Relaxed surfaces of Mg2SeS (Pnma)

Miller indices refer to the conventional cell with roughly a = 14.5 Å, b = 4.2 Å, c = 6.5 Å. A slab's termination, or an adsorbate's site, needn't be the most stable one. Unless it was free, the lattice is the bulk crystal's, which may come from another functional.

A (001) slab (16 Mg, 8 S and 8 Se atoms), relaxed in r2SCAN with the first 16 atoms held:
32
Lattice="4.1891 0 0 0 14.5062 0 0 0 25.2979" pbc="T T F"
Mg 3.142 3.078 10.395
Mg 1.047 6.5 10.52
S 1.047 11.4 10.893
Se 3.142 7.879 10.951
Se 3.142 0.626 11.112
S 1.047 4.147 11.17
Mg 1.047 13.753 11.543
Mg 3.142 10.331 11.668
Mg 1.047 4.175 13.63
Mg 3.142 0.753 13.755
S 3.142 10.359 14.128
Se 1.047 13.881 14.186
Se 1.047 6.627 14.347
S 3.142 3.106 14.405
Mg 3.142 8.006 14.778
Mg 1.047 11.428 14.903
S 3.142 10.334 7.662
Se 1.047 13.841 7.661
Mg 1.047 4.144 7.873
Se 1.047 6.601 7.86
S 3.142 2.938 7.97
Mg 3.142 0.419 8.254
Mg 3.142 8.097 8.317
Mg 1.047 11.354 8.303
Mg 3.142 3.152 16.994
Mg 1.047 6.409 16.981
Mg 1.047 14.087 17.044
S 1.047 11.568 17.328
Se 3.142 7.905 17.438
Mg 3.142 10.362 17.425
Se 3.142 0.665 17.637
S 1.047 4.173 17.635

A (101) slab (16 Mg, 8 S and 8 Se atoms), relaxed in r2SCAN with the first 12 atoms held:
32
Lattice="4.1891 0 0 0 15.8836 0 0 0 25.9673" pbc="T T F"
Mg 3.142 14.306 10.834
Se 3.142 11.775 11.178
Mg 1.047 10.34 11.346
Se 1.047 2.69 11.688
Mg 3.142 7.164 12.626
S 1.047 8.456 12.899
S 3.142 15.334 13.069
Mg 1.047 0.742 13.342
Se 3.142 5.216 14.279
Mg 3.142 13.45 14.621
Se 1.047 12.015 14.789
Mg 1.047 9.483 15.133
S 3.142 12.658 7.115
Mg 1.047 13.608 7.744
Se 3.142 2.519 8.274
Mg 3.142 10.864 8.692
Se 1.047 9.392 8.824
Mg 1.047 1.543 9.26
Mg 1.047 7.074 9.699
S 1.047 14.962 9.731
S 3.142 6.131 10.372
Mg 3.142 3.596 10.571
Mg 1.047 4.31 15.396
S 1.047 1.775 15.595
S 3.142 8.827 16.237
Mg 3.142 0.832 16.268
Mg 3.142 6.363 16.708
Se 3.142 14.398 17.144
Mg 1.047 12.925 17.275
Se 1.047 5.387 17.694
Mg 3.142 10.182 18.223
S 1.047 11.131 18.852

A (100) slab (8 Mg, 4 S and 4 Se atoms), relaxed in r2SCAN with the first 8 atoms held:
16
Lattice="4.1891 0 0 0 6.4698 0 0 0 26.5015" pbc="T T F"
Mg 3.142 2.129 10.582
Se 3.142 4.772 10.709
Se 1.047 1.698 11.961
Mg 1.047 4.341 12.088
Mg 1.047 0.981 14.413
S 1.047 4.991 14.441
S 3.142 1.756 15.482
Mg 3.142 4.216 15.51
S 1.047 4.817 7.116
Mg 1.047 2.544 7.593
S 3.142 1.49 8.215
Mg 3.142 5.453 8.176
Mg 3.142 1.922 18.003
Se 3.142 4.55 18.026
Mg 1.047 5.594 18.815
Se 1.047 1.48 19.362
